Relaxed structures: Ibam Ti6Ge5(010) on I4/mmm MoSi2(101)

2 cells of Ti6Ge5(010) on 6 of MoSi2(101), with [10-1] along [11-1]; the film is strained by +3.3% and −4.8% in the plane and +0.9% along its normal. The learned potential PET-MAD placed the film on the substrate, for up to three pairs of terminations. DFT then relaxed up to 6 Å on each side of the interface, with the rest of the substrate held and the rest of the film rigid, and the same atoms of each slab alone.

The interface (40 Ge, 24 Mo, 48 Si and 48 Ti atoms), relaxed in r2SCAN+rVV10:
160
Lattice="-3.1979 8.4462 0 -9.5937 0 0 0 0 40.96" pbc="T T F"
Si -7.994 3.076 6.712
Si -4.796 3.076 6.712
Si -1.598 3.076 6.712
Si -9.593 7.3 6.712
Si -6.395 7.3 6.712
Si -3.197 7.3 6.712
Mo -7.993 0.642 7.608
Mo -4.795 0.642 7.608
Mo -1.597 0.642 7.608
Mo -9.592 4.865 7.608
Mo -6.394 4.865 7.608
Mo -3.196 4.865 7.608
Si -9.592 2.41 8.514
Si -6.394 2.41 8.514
Si -3.196 2.41 8.514
Si -11.191 6.633 8.514
Si -7.993 6.633 8.514
Si -4.795 6.633 8.514
Si -9.593 0.005 9.487
Si -6.396 0.005 9.487
Si -3.198 0.005 9.487
Si -11.192 4.228 9.487
Si -7.994 4.228 9.487
Si -4.796 4.228 9.487
Mo -7.995 1.795 10.509
Mo -4.797 1.795 10.509
Mo -1.599 1.795 10.509
Mo -9.594 6.018 10.509
Mo -6.396 6.018 10.509
Mo -3.198 6.018 10.509
Si -9.594 3.598 11.479
Si -6.396 3.598 11.479
Si -3.198 3.598 11.479
Si -11.193 7.821 11.479
Si -7.995 7.821 11.479
Si -4.797 7.821 11.479
Si -9.586 1.202 12.448
Si -3.199 1.199 12.433
Si -4.802 5.41 12.45
Si -6.408 1.196 12.454
Si -11.196 5.425 12.453
Si -7.994 5.419 12.456
Mo -4.807 3 13.421
Mo -1.586 3.007 13.428
Mo -6.387 7.2 13.434
Mo -3.206 7.216 13.448
Mo -8.003 3.005 13.466
Mo -9.596 7.214 13.473
Si -4.796 0.555 14.39
Si -1.581 0.57 14.4
Si -9.596 4.803 14.43
Si -8.021 0.562 14.465
Si -6.395 4.77 14.492
Si -3.186 4.788 14.466
Si -3.172 2.421 15.272
Si -6.472 2.416 15.403
Si -4.785 6.547 15.365
Si -7.837 6.589 15.429
Si -9.535 2.41 15.473
Si -11.395 6.621 15.47
Mo -6.372 8.395 16.292
Mo -4.779 4.112 16.373
Mo -1.583 4.165 16.398
Mo -9.601 8.43 16.368
Mo -3.267 8.431 16.39
Mo -8.023 4.161 16.517
Si -4.711 1.693 16.891
Si -9.602 6.043 16.869
Si -1.697 1.701 17.041
Si -8.041 1.55 17.569
Si -4.864 6.714 17.792
Si -6.335 4.71 18.255
Ti -11.822 6.705 18.426
Ti -7.531 6.802 18.449
Ge -3.026 3.967 18.581
Ge -3.411 0.914 18.799
Ti -5.848 2.394 18.849
Ti -10.06 2.417 18.907
Ge -9.746 4.935 18.856
Ge -9.604 8.256 18.913
Ti -4.738 5.174 20.229
Ti -7.903 3.984 20.322
Ti -4.81 8.21 20.311
Ti -8.1 0.884 20.416
Ti -3.221 2.466 20.818
Ti -4.812 0.322 20.912
Ti -11.274 4.535 20.895
Ti -9.62 6.62 20.873
Ge -6.895 6.457 21.171
Ge -2.729 6.884 21.157
Ge -10.149 2.222 21.395
Ge -5.878 2.664 21.363
Ge -6.852 0.073 22.638
Ge -2.732 0.608 22.613
Ge -3.715 4.297 22.608
Ge -9.183 4.75 22.616
Ti -4.819 6.676 22.933
Ti -9.586 0.297 22.98
Ti -8.005 2.426 22.99
Ti -6.45 4.589 22.957
Ti -4.744 1.841 23.785
Ti -1.7 3.042 23.782
Ti -11.142 6.08 23.755
Ti -8.082 7.237 23.771
Ge -9.437 1.824 25.043
Ge -6.591 3.063 25.042
Ge -6.239 6.047 25.043
Ge -3.393 7.287 25.042
Ti -2.36 0.299 25.101
Ti -7.272 0.359 25.101
Ti -8.756 4.522 25.101
Ti -4.074 4.582 25.101
Ge -4.817 0.33 26.14
Ge -11.213 4.553 26.14
Ge -3.219 2.441 26.243
Ge -9.615 6.664 26.243
Ge -8.192 0.953 27.344
Ti -10.357 2.41 27.288
Ti -5.676 2.471 27.289
Ge -7.843 3.933 27.348
Ge -4.994 5.176 27.344
Ti -7.159 6.633 27.288
Ti -12.072 6.694 27.289
Ge -4.645 8.156 27.348
Ti -3.321 0.899 28.602
Ti -3.115 3.986 28.596
Ti -9.717 5.122 28.602
Ti -9.511 8.209 28.596
Ti -9.612 0.328 29.422
Ti -8.015 2.441 29.414
Ti -6.414 4.551 29.422
Ti -4.817 6.664 29.414
Ge -5.27 2.19 29.752
Ge -1.167 2.691 29.753
Ge -11.666 6.413 29.752
Ge -7.562 6.914 29.753
Ge -2.118 0.125 31.107
Ge -7.517 0.534 31.108
Ge -8.513 4.348 31.107
Ge -4.319 4.757 31.108
Ti -4.818 0.33 31.524
Ti -3.217 2.441 31.513
Ti -11.213 4.553 31.524
Ti -9.613 6.664 31.513
Ti -9.559 1.906 32.011
Ti -6.468 2.974 32.007
Ti -6.361 6.129 32.011
Ti -3.27 7.197 32.007
Ti -7.074 0.172 33.664
Ti -2.557 0.489 33.662
Ge -4.839 1.884 33.663
Ge -1.594 3.008 33.664
Ti -3.877 4.395 33.664
Ti -8.953 4.712 33.662
Ge -11.235 6.107 33.663
Ge -7.99 7.231 33.664
Ge -9.613 0.332 34.279
Ge -8.008 2.445 34.307
Ge -6.415 4.555 34.279
Ge -4.81 6.668 34.307

The strained slab of Ibam Ti6Ge5(010) alone (40 Ge and 48 Ti atoms), relaxed in r2SCAN+rVV10:
88
Lattice="-3.1979 8.4462 0 -9.5937 0 0 0 0 28.8" pbc="T T F"
Ge -3.144 0.812 6.558
Ge -3.294 4.114 6.559
Ge -9.539 5.035 6.558
Ge -9.686 8.334 6.558
Ti -5.289 2.249 6.697
Ti -1.148 2.678 6.696
Ti -11.684 6.471 6.696
Ti -7.538 6.898 6.697
Ti -8.022 0.884 8.297
Ti -8.006 4.039 8.296
Ti -4.828 5.108 8.296
Ti -4.811 8.261 8.296
Ti -4.816 0.35 8.748
Ti -3.218 2.462 8.723
Ti -11.213 4.573 8.748
Ti -9.613 6.685 8.723
Ge -10.084 2.232 9.119
Ge -5.945 2.691 9.121
Ge -6.888 6.456 9.123
Ge -2.748 6.915 9.12
Ge -6.848 0.097 10.537
Ge -2.786 0.604 10.537
Ge -3.65 4.32 10.536
Ge -9.182 4.827 10.537
Ti -9.614 0.35 10.873
Ti -8.016 2.462 10.867
Ti -6.416 4.573 10.873
Ti -4.818 6.685 10.867
Ti -4.76 1.879 11.665
Ti -1.678 3.043 11.665
Ti -11.156 6.102 11.664
Ti -8.074 7.266 11.666
Ge -9.438 1.843 12.948
Ge -6.592 3.083 12.947
Ge -6.24 6.066 12.948
Ge -3.394 7.306 12.947
Ti -2.361 0.318 13.006
Ti -7.273 0.378 13.007
Ti -8.757 4.541 13.006
Ti -4.075 4.601 13.007
Ge -4.819 0.349 14.046
Ge -11.214 4.572 14.046
Ge -3.221 2.46 14.149
Ge -9.617 6.683 14.149
Ge -8.194 0.972 15.25
Ti -10.359 2.429 15.194
Ti -5.678 2.49 15.194
Ge -4.996 5.195 15.25
Ti -12.073 6.713 15.194
Ti -7.161 6.652 15.194
Ge -7.844 3.952 15.253
Ge -4.646 8.175 15.253
Ti -3.323 0.918 16.507
Ti -3.116 4.005 16.501
Ti -9.719 5.141 16.507
Ti -9.512 8.228 16.501
Ti -9.614 0.347 17.328
Ti -8.017 2.46 17.319
Ti -6.416 4.571 17.328
Ti -4.819 6.683 17.319
Ge -5.272 2.209 17.658
Ge -1.168 2.71 17.658
Ge -11.667 6.432 17.658
Ge -7.564 6.933 17.658
Ge -2.119 0.144 19.013
Ge -7.519 0.553 19.013
Ge -8.515 4.368 19.013
Ge -4.321 4.776 19.013
Ti -4.819 0.349 19.43
Ti -3.219 2.46 19.418
Ti -11.215 4.573 19.43
Ti -9.615 6.684 19.418
Ti -9.561 1.925 19.917
Ti -6.469 2.993 19.913
Ti -6.363 6.148 19.917
Ti -3.271 7.216 19.913
Ti -7.076 0.191 21.569
Ti -2.558 0.508 21.567
Ge -4.841 1.903 21.569
Ge -1.596 3.027 21.57
Ti -3.878 4.414 21.569
Ti -8.954 4.731 21.567
Ge -11.236 6.126 21.569
Ge -7.992 7.25 21.57
Ge -9.615 0.351 22.184
Ge -8.009 2.464 22.213
Ge -6.417 4.574 22.184
Ge -4.811 6.687 22.213

The interface (40 Ge, 24 Mo, 48 Si and 48 Ti atoms), relaxed in r2SCAN+rVV10:
160
Lattice="-3.1979 8.4462 0 -9.5937 0 0 0 0 40.96" pbc="T T F"
Si -7.994 3.076 6.694
Si -4.796 3.076 6.694
Si -1.598 3.076 6.694
Si -9.593 7.3 6.694
Si -6.395 7.3 6.694
Si -3.197 7.3 6.694
Mo -7.993 0.642 7.59
Mo -4.795 0.642 7.59
Mo -1.597 0.642 7.59
Mo -9.592 4.865 7.59
Mo -6.394 4.865 7.59
Mo -3.196 4.865 7.59
Si -9.592 2.41 8.496
Si -6.394 2.41 8.496
Si -3.196 2.41 8.496
Si -11.191 6.633 8.496
Si -7.993 6.633 8.496
Si -4.795 6.633 8.496
Si -9.593 0.005 9.47
Si -6.396 0.005 9.47
Si -3.198 0.005 9.47
Si -11.192 4.228 9.47
Si -7.994 4.228 9.47
Si -4.796 4.228 9.47
Mo -7.995 1.795 10.491
Mo -4.797 1.795 10.491
Mo -1.599 1.795 10.491
Mo -9.594 6.018 10.491
Mo -6.396 6.018 10.491
Mo -3.198 6.018 10.491
Si -9.594 3.598 11.461
Si -6.396 3.598 11.461
Si -3.198 3.598 11.461
Si -11.193 7.821 11.461
Si -7.995 7.821 11.461
Si -4.797 7.821 11.461
Si -9.59 1.195 12.421
Si -6.39 1.2 12.432
Si -3.205 1.2 12.431
Si -11.185 5.422 12.431
Si -7.994 5.421 12.434
Si -4.799 5.419 12.436
Mo -7.989 2.999 13.419
Mo -4.792 3.003 13.441
Mo -1.601 3.005 13.417
Mo -9.583 7.223 13.428
Mo -6.397 7.217 13.422
Mo -3.187 7.212 13.419
Si -7.978 0.571 14.409
Si -4.807 0.577 14.439
Si -1.616 0.569 14.398
Si -9.562 4.796 14.447
Si -6.397 4.784 14.435
Si -3.169 4.779 14.418
Si -9.642 2.398 15.289
Si -4.817 6.604 15.34
Si -6.397 2.385 15.392
Si -3.175 2.399 15.415
Si -11.084 6.616 15.372
Si -8.005 6.634 15.424
Mo -3.213 8.345 16.253
Mo -6.386 8.416 16.304
Mo -6.429 -0.001 16.383
Mo -11.138 4.151 16.403
Mo -7.94 4.198 16.369
Mo -4.788 4.167 16.434
Si -3.103 5.914 16.993
Si -8.203 1.785 17.051
Si -4.733 1.705 17.232
Si -1.548 1.667 17.237
Si -6.359 6.096 17.233
Si -9.525 5.962 17.354
Ge -6.178 3.488 18.649
Ge -12.379 7.606 18.807
Ge -7.315 1.04 19.01
Ge -4.463 5.367 18.966
Ge -10.896 4.737 19.235
Ti -3.498 3.08 19.276
Ti -8.634 3.253 19.291
Ge -7.662 5.862 19.33
Ti -5.391 7.647 19.273
Ge -4.392 0.565 19.409
Ti -9.855 7.255 19.549
Ge -1.228 1.685 19.589
Ti -5.98 1.804 21.023
Ti -6.001 4.784 21.03
Ti -2.831 5.904 20.996
Ti -9.127 0.533 21.052
Ti -9.234 5.327 21.437
Ti -7.612 7.442 21.443
Ti -2.848 1.141 21.531
Ti -10.832 3.284 21.516
Ge -8.121 3.032 21.903
Ge -3.901 3.485 21.901
Ge -4.929 7.263 21.905
Ge -10.289 7.653 22.02
Ge -4.878 0.869 23.281
Ge -0.78 1.394 23.283
Ge -11.248 5.152 23.279
Ge -7.193 5.6 23.281
Ti -7.626 1.15 23.637
Ti -6.01 3.246 23.617
Ti -4.426 5.368 23.622
Ti -2.842 7.484 23.627
Ti -2.72 2.686 24.444
Ti -9.323 3.817 24.443
Ti -9.116 6.909 24.444
Ti -6.125 8.04 24.443
Ge -7.445 2.635 25.701
Ge -4.599 3.875 25.7
Ge -4.247 6.858 25.701
Ge -10.995 8.098 25.7
Ti -9.962 1.11 25.759
Ti -5.28 1.17 25.759
Ti -6.764 5.333 25.759
Ti -2.082 5.394 25.759
Ge -2.825 1.141 26.799
Ge -9.221 5.364 26.799
Ge -10.822 3.252 26.901
Ge -7.624 7.475 26.901
Ti -8.366 3.221 27.946
Ti -3.684 3.282 27.947
Ti -5.168 7.444 27.946
Ti -10.08 7.505 27.947
Ge -9.049 0.521 28.006
Ge -6.2 1.764 28.002
Ge -5.851 4.744 28.006
Ge -3.002 5.987 28.002
Ti -4.321 0.574 29.254
Ti -1.33 1.71 29.26
Ti -10.717 4.797 29.254
Ti -7.726 5.933 29.26
Ti -7.622 1.141 30.081
Ti -6.025 3.253 30.07
Ti -4.424 5.364 30.081
Ti -12.421 7.477 30.07
Ge -3.274 3.003 30.403
Ge -8.774 3.502 30.404
Ge -9.67 7.227 30.403
Ge -5.576 7.725 30.404
Ge -9.703 0.915 31.805
Ge -5.544 1.368 31.803
Ge -6.505 5.138 31.805
Ge -2.346 5.591 31.803
Ti -2.827 1.143 32.184
Ti -10.82 3.254 32.163
Ti -9.223 5.366 32.184
Ti -7.622 7.477 32.163
Ti -7.606 2.698 32.637
Ti -4.442 3.803 32.636
Ti -4.408 6.921 32.637
Ti -10.838 8.026 32.636
Ti -4.88 0.946 34.241
Ti -0.764 1.354 34.243
Ti -11.276 5.17 34.241
Ti -7.16 5.577 34.243
Ge -2.906 2.807 34.353
Ge -9.134 3.715 34.361
Ge -9.301 7.03 34.353
Ge -5.936 7.938 34.361

The strained slab of Ibam Ti6Ge5(010) alone (40 Ge and 48 Ti atoms), relaxed in r2SCAN+rVV10:
88
Lattice="-3.1979 8.4462 0 -9.5937 0 0 0 0 28.8" pbc="T T F"
Ge -7.572 1.182 6.576
Ge -5.973 3.294 6.633
Ge -4.374 5.405 6.575
Ge -12.368 7.516 6.633
Ge -4.403 0.623 7.172
Ge -1.147 1.742 7.173
Ti -3.436 3.14 7.218
Ti -8.51 3.447 7.218
Ge -10.8 4.846 7.172
Ge -7.542 5.965 7.172
Ti -9.832 7.363 7.218
Ti -5.312 7.67 7.218
Ti -9.12 0.64 8.905
Ti -6.023 1.724 8.906
Ti -5.923 4.863 8.905
Ti -2.825 5.947 8.906
Ti -2.775 1.182 9.32
Ti -10.77 3.293 9.324
Ti -9.171 5.405 9.319
Ti -7.572 7.516 9.324
Ge -8.076 3.098 9.78
Ge -3.87 3.49 9.781
Ge -4.878 7.321 9.78
Ge -10.266 7.713 9.781
Ge -4.803 0.933 11.133
Ge -0.747 1.43 11.133
Ge -11.199 5.157 11.133
Ge -7.143 5.653 11.133
Ti -7.572 1.183 11.471
Ti -5.973 3.293 11.469
Ti -4.374 5.406 11.471
Ti -12.369 7.516 11.469
Ti -2.672 2.727 12.294
Ti -9.275 3.858 12.293
Ti -9.068 6.95 12.294
Ti -6.077 8.081 12.293
Ge -4.55 3.916 13.55
Ge -10.946 8.139 13.55
Ti -9.913 1.151 13.609
Ti -5.231 1.211 13.609
Ge -7.396 2.676 13.551
Ti -11.627 5.434 13.609
Ti -6.715 5.374 13.609
Ge -4.198 6.899 13.551
Ge -2.777 1.182 14.648
Ge -9.173 5.405 14.648
Ge -10.773 3.293 14.751
Ge -7.575 7.516 14.751
Ti -8.317 3.262 15.796
Ti -3.636 3.323 15.797
Ti -10.031 7.546 15.797
Ti -5.119 7.485 15.796
Ge -9 0.562 15.855
Ge -6.152 1.805 15.852
Ge -5.802 4.785 15.855
Ge -2.954 6.028 15.852
Ti -4.272 0.615 17.104
Ti -1.281 1.751 17.11
Ti -10.668 4.838 17.104
Ti -7.677 5.974 17.11
Ti -7.573 1.182 17.931
Ti -5.976 3.294 17.92
Ti -4.376 5.405 17.931
Ti -12.372 7.517 17.92
Ge -3.226 3.044 18.253
Ge -8.726 3.543 18.254
Ge -9.621 7.267 18.253
Ge -5.528 7.766 18.254
Ge -9.654 0.956 19.655
Ge -5.495 1.409 19.653
Ge -6.456 5.179 19.655
Ge -2.297 5.632 19.653
Ti -2.779 1.184 20.034
Ti -10.772 3.295 20.013
Ti -9.174 5.407 20.034
Ti -7.574 7.518 20.013
Ti -7.558 2.739 20.487
Ti -4.393 3.844 20.486
Ti -4.36 6.962 20.487
Ti -10.789 8.067 20.486
Ti -4.831 0.987 22.091
Ti -0.715 1.395 22.093
Ti -11.227 5.21 22.091
Ti -7.111 5.618 22.093
Ge -2.857 2.847 22.203
Ge -9.085 3.756 22.211
Ge -9.253 7.07 22.203
Ge -5.887 7.979 22.211
